Relaxed surfaces of In3GaO6 (Ia-3)

Miller indices refer to the conventional cell with roughly a = 10.1 Å. A slab's termination, or an adsorbate's site, needn't be the most stable one. Unless it was free, the lattice is the bulk crystal's, which may come from another functional.

A (111) slab (12 Ga, 36 In and 72 O atoms), relaxed in RPBE:
120
Lattice="14.3668 0 0 7.1834 12.442 0 0 0 22.2629" pbc="T T F"
O 5.606 3.196 7.132
O 8.796 3.257 7.132
O 7.148 5.989 7.132
O 7.37 0.059 7.423
O 3.55 6.03 7.423
O 10.631 6.353 7.423
O 14.616 6.228 7.562
O 12.452 9.112 7.562
O 16.032 9.544 7.562
O 16.092 3.499 7.723
O 9.351 9.198 7.723
O 17.657 12.187 7.723
Ga 7.183 4.147 7.857
In 12.597 6.99 7.941
In 16.382 7.415 7.941
In 14.122 10.48 7.941
In 5.691 1.258 8.085
In 10.432 4.299 8.085
In 5.428 6.885 8.085
In 8.951 1.32 8.225
In 3.851 4.03 8.225
In 8.748 7.092 8.225
Ga 14.516 4.396 8.331
Ga 10.916 10.115 8.331
Ga 17.668 10.373 8.331
In 12.22 0.743 8.504
In 1.717 1.488 8.504
In 7.613 10.211 8.504
O 13.953 1.96 8.598
O 12.594 4.778 8.596
O 18.299 8.518 8.596
O 20.059 11.104 8.598
O 12.208 11.588 8.596
O 9.088 11.82 8.598
O 3.841 1.927 9.019
O 10.777 2.363 9.019
O 6.932 8.152 9.019
O 7.231 2.264 9.24
O 5.529 5.048 9.24
O 8.79 5.13 9.24
O 12.777 7.393 10.095
O 15.943 7.369 10.095
O 14.381 10.123 10.095
O 14.694 4.309 10.287
O 10.752 10.004 10.287
O 17.655 10.571 10.287
O 12.313 0.738 10.687
O 9.275 0.794 10.701
O 1.666 1.41 10.687
O 3.233 4.013 10.701
O 9.042 7.635 10.701
O 7.571 10.294 10.687
In 14.008 2.181 10.93
In 12.819 5.318 10.874
In 17.719 8.443 10.874
In 19.841 11.041 10.93
In 12.563 11.123 10.874
In 9.252 11.662 10.93
Ga 3.592 2.074 11.131
Ga 10.775 2.074 11.131
Ga 7.183 8.295 11.131
Ga 14.367 8.295 11.131
In 7.542 1.966 11.333
In 5.115 4.927 11.333
In 8.893 5.549 11.333
In 16.171 5.466 11.389
In 11.015 8.147 11.389
In 15.915 11.271 11.389
O 3.95 0.134 11.562
O 5.517 2.738 11.576
O 9.237 3.409 11.576
O 12.275 3.354 11.562
O 6.796 6.295 11.576
O 5.325 8.954 11.562
O 11.079 6.019 11.976
O 17.982 6.585 11.976
O 14.04 12.28 11.976
O 14.353 6.467 12.168
O 12.791 9.221 12.168
O 15.957 9.196 12.168
O 14.32 1.883 13.023
O 8.838 11.541 13.023
O 19.943 11.46 13.023
O 10.773 1.785 13.244
O 3.342 2.22 13.244
O 7.435 8.437 13.244
O 7.597 2.187 13.665
O 5.279 4.769 13.665
O 16.526 5.001 13.667
O 8.674 5.486 13.665
O 10.435 8.072 13.667
O 16.14 11.811 13.667
In 5.466 2.66 13.759
In 9.33 3.404 13.759
In 6.754 6.378 13.759
Ga 11.065 6.217 13.932
Ga 17.817 6.474 13.932
Ga 14.218 12.193 13.932
In 3.332 0.117 14.038
In 12.599 2.827 14.038
In 5.619 9.498 14.038
In 15.859 2.889 14.178
In 8.939 9.705 14.178
In 18.302 12.29 14.178
In 14.612 6.11 14.322
In 12.352 9.175 14.322
In 16.136 9.6 14.322
Ga 0 0 14.406
O 5.458 0.648 14.539
O 11.076 4.403 14.539
O 5.016 7.391 14.539
O 12.701 7.045 14.701
O 16.282 7.477 14.701
O 14.117 10.362 14.701
O 14.18 4.088 14.84
O 18.103 10.236 14.84
O 10.817 10.559 14.84
O 12.755 0.89 15.131
O 1.577 0.951 15.131
O 7.218 10.601 15.131

A (111) slab with H added as an adsorbate (12 Ga, 1 H, 36 In and 72 O atoms), relaxed in RPBE with the first 74 atoms held:
121
Lattice="14.3668 0 0 7.1834 12.442 0 0 0 22.2629" pbc="T T F"
O 5.606 3.196 5.882
O 8.796 3.257 5.882
O 7.148 5.989 5.882
O 7.37 0.059 6.173
O 3.55 6.03 6.173
O 10.631 6.353 6.173
O 14.616 6.228 6.312
O 12.452 9.112 6.312
O 16.032 9.544 6.312
O 16.092 3.499 6.473
O 9.351 9.198 6.473
O 17.657 12.187 6.473
Ga 7.183 4.147 6.607
In 12.597 6.99 6.691
In 16.382 7.415 6.691
In 14.122 10.48 6.691
In 5.691 1.258 6.835
In 10.432 4.299 6.835
In 5.428 6.885 6.835
In 8.951 1.32 6.975
In 3.851 4.03 6.975
In 8.748 7.092 6.975
Ga 14.516 4.396 7.081
Ga 10.916 10.115 7.081
Ga 17.668 10.373 7.081
In 12.22 0.743 7.254
In 1.717 1.488 7.254
O 13.953 1.96 7.348
O 12.594 4.778 7.346
O 18.299 8.518 7.346
In 7.613 10.211 7.254
O 20.059 11.104 7.348
O 12.208 11.588 7.346
O 9.088 11.82 7.348
O 3.841 1.927 7.769
O 10.777 2.363 7.769
O 6.932 8.152 7.769
O 7.231 2.264 7.99
O 5.529 5.048 7.99
O 8.79 5.13 7.99
O 12.777 7.393 8.845
O 15.943 7.369 8.845
O 14.381 10.123 8.845
O 14.694 4.309 9.037
O 10.752 10.004 9.037
O 17.655 10.571 9.037
O 12.313 0.738 9.437
O 1.666 1.41 9.437
O 7.571 10.294 9.437
O 9.275 0.794 9.451
O 3.233 4.013 9.451
O 9.042 7.635 9.451
In 12.819 5.318 9.624
In 17.719 8.443 9.624
In 12.563 11.123 9.624
In 14.008 2.181 9.68
In 19.841 11.041 9.68
In 9.252 11.662 9.68
Ga 3.592 2.074 9.881
Ga 10.775 2.074 9.881
Ga 7.183 8.295 9.881
Ga 14.367 8.295 9.881
In 7.542 1.966 10.083
In 5.115 4.927 10.083
In 8.893 5.549 10.083
In 16.171 5.466 10.139
In 11.015 8.147 10.139
In 15.915 11.271 10.139
O 3.95 0.134 10.312
O 5.517 2.738 10.326
O 9.237 3.409 10.326
O 12.275 3.354 10.312
O 6.796 6.295 10.326
O 5.325 8.954 10.312
O 11.076 6.02 10.741
O 17.986 6.586 10.738
O 14.034 12.281 10.742
O 14.351 6.466 10.926
O 12.786 9.225 10.925
O 15.956 9.198 10.927
O 14.353 1.791 11.813
O 19.955 11.479 11.775
O 8.784 11.653 11.815
O 10.774 1.778 11.99
O 3.319 2.188 12.031
O 7.436 8.449 11.989
O 7.605 2.189 12.424
O 5.273 4.776 12.427
O 16.526 5.008 12.412
O 8.696 5.5 12.431
O 10.424 8.092 12.433
O 16.144 11.811 12.433
In 5.491 2.681 12.52
In 9.333 3.406 12.51
In 6.767 6.378 12.51
In 3.454 0.082 12.667
Ga 11.029 6.213 12.692
Ga 17.827 6.48 12.688
Ga 14.235 12.194 12.692
In 12.58 2.818 12.798
In 5.608 9.469 12.792
In 15.865 2.96 12.862
In 8.927 9.721 12.927
Ga 21.421 12.377 12.902
In 18.263 12.293 12.952
In 14.593 6.13 13.073
In 12.357 9.163 13.071
In 16.127 9.585 13.076
O 5.477 0.667 13.301
O 11.073 4.39 13.307
O 5.032 7.385 13.309
O 12.677 7.036 13.471
O 16.288 7.465 13.469
O 14.113 10.368 13.467
O 10.812 10.588 13.549
O 14.178 4.073 13.561
O 18.108 10.23 13.57
O 12.753 0.875 13.864
O 7.205 10.625 13.851
O 1.599 0.998 13.981
H 1.497 0.926 14.946

A (111) slab with H added as an adsorbate (12 Ga, 1 H, 36 In and 72 O atoms), relaxed in RPBE with the first 74 atoms held:
121
Lattice="14.3668 0 0 7.1834 12.442 0 0 0 22.2629" pbc="T T F"
O 5.606 3.196 5.882
O 8.796 3.257 5.882
O 7.148 5.989 5.882
O 7.37 0.059 6.173
O 3.55 6.03 6.173
O 10.631 6.353 6.173
O 14.616 6.228 6.312
O 12.452 9.112 6.312
O 16.032 9.544 6.312
O 16.092 3.499 6.473
O 9.351 9.198 6.473
O 17.657 12.187 6.473
Ga 7.183 4.147 6.607
In 12.597 6.99 6.691
In 16.382 7.415 6.691
In 14.122 10.48 6.691
In 5.691 1.258 6.835
In 10.432 4.299 6.835
In 5.428 6.885 6.835
In 8.951 1.32 6.975
In 3.851 4.03 6.975
In 8.748 7.092 6.975
Ga 14.516 4.396 7.081
Ga 10.916 10.115 7.081
Ga 17.668 10.373 7.081
In 12.22 0.743 7.254
In 1.717 1.488 7.254
O 13.953 1.96 7.348
O 12.594 4.778 7.346
O 18.299 8.518 7.346
In 7.613 10.211 7.254
O 20.059 11.104 7.348
O 12.208 11.588 7.346
O 9.088 11.82 7.348
O 3.841 1.927 7.769
O 10.777 2.363 7.769
O 6.932 8.152 7.769
O 7.231 2.264 7.99
O 5.529 5.048 7.99
O 8.79 5.13 7.99
O 12.777 7.393 8.845
O 15.943 7.369 8.845
O 14.381 10.123 8.845
O 14.694 4.309 9.037
O 10.752 10.004 9.037
O 17.655 10.571 9.037
O 12.313 0.738 9.437
O 1.666 1.41 9.437
O 7.571 10.294 9.437
O 9.275 0.794 9.451
O 3.233 4.013 9.451
O 9.042 7.635 9.451
In 12.819 5.318 9.624
In 17.719 8.443 9.624
In 12.563 11.123 9.624
In 14.008 2.181 9.68
In 19.841 11.041 9.68
In 9.252 11.662 9.68
Ga 3.592 2.074 9.881
Ga 10.775 2.074 9.881
Ga 7.183 8.295 9.881
Ga 14.367 8.295 9.881
In 7.542 1.966 10.083
In 5.115 4.927 10.083
In 8.893 5.549 10.083
In 16.171 5.466 10.139
In 11.015 8.147 10.139
In 15.915 11.271 10.139
O 3.95 0.134 10.312
O 5.517 2.738 10.326
O 9.237 3.409 10.326
O 12.275 3.354 10.312
O 6.796 6.295 10.326
O 5.325 8.954 10.312
O 11.079 6.014 10.731
O 17.982 6.581 10.731
O 14.364 6.489 10.933
O 12.796 9.222 10.926
O 14.127 12.199 10.925
O 15.972 9.262 10.985
O 14.301 1.847 11.78
O 8.833 11.541 11.779
O 19.924 11.488 11.792
O 10.737 1.767 11.995
O 3.343 2.203 11.998
O 7.44 8.458 11.967
O 7.563 2.396 12.405
O 16.504 4.924 12.363
O 8.701 5.561 12.425
O 10.427 8.072 12.416
In 5.427 2.68 12.519
In 9.344 3.494 12.503
O 5.18 4.837 12.46
In 6.765 6.421 12.512
Ga 11.049 6.217 12.682
Ga 17.917 6.307 12.678
In 5.593 9.506 12.731
In 3.304 0.111 12.818
In 12.593 2.825 12.788
In 15.847 2.862 12.925
In 8.927 9.707 12.934
Ga 14.057 12.052 12.898
In 18.308 12.346 13.018
H 8.582 1.031 13.084
In 14.605 6.044 13.078
In 12.322 9.113 13.07
Ga 21.534 12.439 13.134
In 16.114 9.338 13.158
O 8.702 0.082 13.333
O 11.089 4.403 13.299
O 5.025 7.432 13.284
O 5.392 0.663 13.362
O 17.95 10.294 13.41
O 12.695 7.009 13.458
O 16.337 7.295 13.537
O 14.165 10.231 13.485
O 14.171 4.048 13.618
O 10.83 10.546 13.594
O 1.558 0.936 13.89
O 12.758 0.912 13.919
O 7.182 10.594 13.866

A (111) slab with H added as an adsorbate (12 Ga, 1 H, 36 In and 72 O atoms), relaxed in r2SCAN with the first 68 atoms held:
121
Lattice="14.0509 0 0 7.0254 12.1684 0 0 0 22.0894" pbc="T T F"
O 5.472 3.128 5.913
O 8.606 3.174 5.913
O 6.999 5.866 5.913
O 7.221 0.053 6.227
O 3.461 5.888 6.227
O 10.394 6.227 6.227
O 14.285 6.069 6.335
O 12.164 8.931 6.335
O 15.703 9.337 6.335
O 15.752 3.42 6.479
O 9.137 8.985 6.479
O 17.264 11.932 6.479
Ga 7.025 4.056 6.693
In 12.324 6.847 6.686
In 16.011 7.249 6.686
In 13.818 10.241 6.686
In 5.566 1.231 6.827
In 10.202 4.205 6.827
In 5.308 6.732 6.827
In 8.764 1.298 6.985
In 3.767 3.93 6.985
In 8.545 6.941 6.985
Ga 14.18 4.256 7.066
Ga 10.647 9.929 7.066
Ga 17.326 10.152 7.066
In 11.949 0.75 7.213
In 1.7 1.445 7.213
In 7.427 9.973 7.213
O 13.654 1.942 7.301
O 12.307 4.657 7.347
O 17.915 8.33 7.347
O 19.593 10.854 7.301
O 11.93 11.35 7.347
O 8.905 11.541 7.301
O 3.765 1.854 7.773
O 10.563 2.334 7.773
O 6.748 7.981 7.773
O 7.063 2.274 7.949
O 5.464 4.915 7.949
O 8.55 4.979 7.949
O 12.496 7.244 8.787
O 15.58 7.2 8.787
O 14.076 9.893 8.787
O 14.372 4.188 8.981
O 10.491 9.796 8.981
O 17.289 10.353 8.981
O 9.064 0.777 9.324
O 3.166 3.931 9.324
O 8.846 7.461 9.324
O 12.047 0.728 9.355
O 1.632 1.372 9.355
O 7.397 10.069 9.355
In 13.707 2.128 9.6
In 12.533 5.197 9.552
In 17.335 8.255 9.552
In 19.405 10.807 9.6
In 12.285 10.885 9.552
In 9.04 11.402 9.6
Ga 3.513 2.028 9.795
Ga 10.538 2.028 9.795
Ga 7.025 8.112 9.795
Ga 14.051 8.112 9.795
In 7.369 1.928 9.99
In 5.011 4.823 9.99
In 15.817 5.34 10.037
In 8.697 5.417 9.99
In 10.767 7.969 10.037
In 15.569 11.028 10.037
O 6.65 6.161 10.247
O 3.852 0.122 10.286
O 5.395 2.69 10.256
O 9.053 3.315 10.268
O 12.022 3.277 10.293
O 5.2 8.793 10.307
O 10.814 5.864 10.622
O 17.615 6.428 10.617
O 13.724 12.043 10.616
O 14.023 6.325 10.81
O 12.521 9.024 10.81
O 15.608 8.978 10.81
O 8.594 11.287 11.638
O 13.948 1.717 11.682
O 19.586 11.314 11.677
O 3.25 2.195 11.82
O 7.31 8.249 11.821
O 10.565 1.723 11.878
O 16.157 4.858 12.246
O 15.788 11.562 12.228
O 7.42 2.096 12.308
O 5.11 4.702 12.313
O 8.503 5.371 12.295
O 10.192 7.896 12.253
In 5.319 2.626 12.395
In 9.102 3.311 12.411
In 6.624 6.253 12.39
In 12.296 2.871 12.521
Ga 10.773 6.084 12.535
Ga 17.48 6.264 12.532
Ga 13.915 11.981 12.529
In 3.29 0.12 12.605
In 5.513 9.275 12.608
In 17.842 11.988 12.702
Ga 7.134 12.097 12.731
In 15.506 2.812 12.76
In 8.762 9.458 12.788
In 14.295 5.99 12.908
In 12.11 8.975 12.911
In 15.772 9.353 12.908
O 5.32 0.651 13.136
O 10.817 4.304 13.142
O 4.925 7.248 13.13
O 12.402 6.88 13.271
O 15.964 7.276 13.273
O 13.825 10.17 13.271
O 13.851 3.985 13.371
O 17.717 10.01 13.368
O 10.593 10.335 13.372
O 1.539 0.903 13.658
O 7.06 10.368 13.67
O 12.433 0.881 13.798
H 12.568 0.843 14.751

A (111) slab (12 Ga, 36 In and 72 O atoms), relaxed in HSE06+D4 with the first 68 atoms held:
120
Lattice="14.0509 0 0 7.0254 12.1684 0 0 0 22.0894" pbc="T T F"
O 5.472 3.128 5.913
O 8.606 3.174 5.913
O 6.999 5.866 5.913
O 7.221 0.053 6.227
O 3.461 5.888 6.227
O 10.394 6.227 6.227
O 14.285 6.069 6.335
O 12.164 8.931 6.335
O 15.703 9.337 6.335
O 15.752 3.42 6.479
O 9.137 8.985 6.479
O 17.264 11.932 6.479
Ga 7.025 4.056 6.693
In 12.324 6.847 6.686
In 16.011 7.249 6.686
In 13.818 10.241 6.686
In 5.566 1.231 6.827
In 10.202 4.205 6.827
In 5.308 6.732 6.827
In 8.764 1.298 6.985
In 3.767 3.93 6.985
In 8.545 6.941 6.985
Ga 14.18 4.256 7.066
Ga 10.647 9.929 7.066
Ga 17.326 10.152 7.066
In 11.949 0.75 7.213
In 1.7 1.445 7.213
In 7.427 9.973 7.213
O 13.654 1.942 7.301
O 12.307 4.657 7.347
O 17.915 8.33 7.347
O 19.593 10.854 7.301
O 11.93 11.35 7.347
O 8.905 11.541 7.301
O 3.765 1.854 7.773
O 10.563 2.334 7.773
O 6.748 7.981 7.773
O 7.063 2.274 7.949
O 5.464 4.915 7.949
O 8.55 4.979 7.949
O 12.496 7.244 8.787
O 15.58 7.2 8.787
O 14.076 9.893 8.787
O 14.372 4.188 8.981
O 10.491 9.796 8.981
O 17.289 10.353 8.981
O 9.064 0.777 9.324
O 3.166 3.931 9.324
O 8.846 7.461 9.324
O 12.047 0.728 9.355
O 1.632 1.372 9.355
O 7.397 10.069 9.355
In 13.707 2.128 9.6
In 12.533 5.197 9.552
In 17.335 8.255 9.552
In 19.405 10.807 9.6
In 12.285 10.885 9.552
In 9.04 11.402 9.6
Ga 3.513 2.028 9.795
Ga 10.538 2.028 9.795
Ga 7.025 8.112 9.795
Ga 14.051 8.112 9.795
In 7.369 1.928 9.99
In 5.011 4.823 9.99
In 15.817 5.34 10.037
In 8.697 5.417 9.99
In 10.767 7.969 10.037
In 15.569 11.028 10.037
O 5.398 2.688 10.223
O 9.024 3.331 10.223
O 6.654 6.15 10.223
O 3.858 0.121 10.256
O 12.018 3.281 10.256
O 5.201 8.767 10.256
O 10.812 5.873 10.586
O 17.609 6.427 10.586
O 13.731 12.036 10.586
O 14.027 6.327 10.787
O 12.517 9.025 10.787
O 15.609 8.984 10.787
O 14.012 1.785 11.62
O 19.55 11.242 11.62
O 8.591 11.31 11.62
O 10.51 1.727 11.802
O 3.265 2.203 11.802
O 7.301 8.239 11.802
O 16.174 4.876 12.216
O 10.187 7.892 12.216
O 15.792 11.569 12.216
O 7.425 2.129 12.265
In 5.33 2.608 12.345
In 9.127 3.312 12.345
O 5.157 4.674 12.265
O 8.494 5.365 12.265
In 6.619 6.249 12.345
Ga 10.784 6.074 12.492
Ga 17.449 6.302 12.492
Ga 13.919 11.96 12.492
In 3.258 0.128 12.572
In 12.311 2.758 12.572
In 5.507 9.283 12.572
In 15.508 2.823 12.718
In 8.741 9.495 12.718
In 17.903 12.019 12.718
Ga 0 0 12.867
In 14.282 5.983 12.87
In 12.092 8.977 12.87
In 15.779 9.377 12.87
O 5.326 0.639 13.067
O 10.835 4.293 13.067
O 4.915 7.237 13.067
O 12.406 6.897 13.21
O 15.926 7.296 13.21
O 13.82 10.144 13.21
O 13.859 4.005 13.301
O 17.703 10 13.301
O 10.59 10.332 13.301
O 1.557 0.933 13.628
O 12.464 0.882 13.628
O 7.055 10.353 13.628

A (111) slab with H added as an adsorbate (12 Ga, 1 H, 36 In and 72 O atoms), relaxed in HSE06+D4 with the first 68 atoms held:
121
Lattice="14.0509 0 0 7.0254 12.1684 0 0 0 22.0894" pbc="T T F"
O 5.472 3.128 5.913
O 8.606 3.174 5.913
O 6.999 5.866 5.913
O 7.221 0.053 6.227
O 3.461 5.888 6.227
O 10.394 6.227 6.227
O 14.285 6.069 6.335
O 12.164 8.931 6.335
O 15.703 9.337 6.335
O 15.752 3.42 6.479
O 9.137 8.985 6.479
O 17.264 11.932 6.479
Ga 7.025 4.056 6.693
In 12.324 6.847 6.686
In 16.011 7.249 6.686
In 13.818 10.241 6.686
In 5.566 1.231 6.827
In 10.202 4.205 6.827
In 5.308 6.732 6.827
In 8.764 1.298 6.985
In 3.767 3.93 6.985
In 8.545 6.941 6.985
Ga 14.18 4.256 7.066
Ga 10.647 9.929 7.066
Ga 17.326 10.152 7.066
In 11.949 0.75 7.213
In 1.7 1.445 7.213
In 7.427 9.973 7.213
O 13.654 1.942 7.301
O 12.307 4.657 7.347
O 17.915 8.33 7.347
O 19.593 10.854 7.301
O 11.93 11.35 7.347
O 8.905 11.541 7.301
O 3.765 1.854 7.773
O 10.563 2.334 7.773
O 6.748 7.981 7.773
O 7.063 2.274 7.949
O 5.464 4.915 7.949
O 8.55 4.979 7.949
O 12.496 7.244 8.787
O 15.58 7.2 8.787
O 14.076 9.893 8.787
O 14.372 4.188 8.981
O 10.491 9.796 8.981
O 17.289 10.353 8.981
O 9.064 0.777 9.324
O 3.166 3.931 9.324
O 8.846 7.461 9.324
O 12.047 0.728 9.355
O 1.632 1.372 9.355
O 7.397 10.069 9.355
In 13.707 2.128 9.6
In 12.533 5.197 9.552
In 17.335 8.255 9.552
In 19.405 10.807 9.6
In 12.285 10.885 9.552
In 9.04 11.402 9.6
Ga 3.513 2.028 9.795
Ga 10.538 2.028 9.795
Ga 7.025 8.112 9.795
Ga 14.051 8.112 9.795
In 7.369 1.928 9.99
In 5.011 4.823 9.99
In 15.817 5.34 10.037
In 8.697 5.417 9.99
In 10.767 7.969 10.037
In 15.569 11.028 10.037
O 5.4 2.695 10.246
O 6.652 6.154 10.237
O 3.851 0.117 10.276
O 9.047 3.316 10.255
O 12.026 3.279 10.282
O 5.196 8.797 10.297
O 10.813 5.866 10.598
O 17.613 6.425 10.593
O 13.729 12.043 10.592
O 14.024 6.32 10.793
O 12.517 9.025 10.794
O 15.611 8.983 10.793
O 8.6 11.285 11.619
O 13.945 1.721 11.663
O 19.582 11.312 11.657
O 3.255 2.195 11.81
O 7.308 8.243 11.81
O 10.562 1.727 11.868
O 16.157 4.858 12.222
O 10.193 7.894 12.229
O 15.789 11.564 12.204
O 7.424 2.11 12.289
O 5.119 4.694 12.294
O 8.491 5.365 12.275
In 5.321 2.624 12.365
In 9.103 3.316 12.378
In 6.62 6.251 12.36
In 12.294 2.871 12.489
Ga 10.778 6.085 12.504
Ga 17.478 6.265 12.501
Ga 13.915 11.977 12.498
In 3.291 0.12 12.574
In 5.514 9.274 12.577
In 15.505 2.808 12.719
In 8.76 9.458 12.748
In 17.842 11.989 12.66
Ga 7.135 12.096 12.698
In 14.295 5.987 12.872
In 12.108 8.977 12.875
In 15.775 9.353 12.872
O 5.322 0.652 13.093
O 10.816 4.302 13.097
O 4.926 7.247 13.088
O 12.411 6.888 13.223
O 15.952 7.279 13.226
O 13.83 10.158 13.223
O 13.854 3.987 13.313
O 17.712 10.013 13.309
O 10.593 10.329 13.315
O 1.543 0.908 13.611
O 7.063 10.361 13.622
O 12.422 0.88 13.762
H 12.552 0.844 14.713
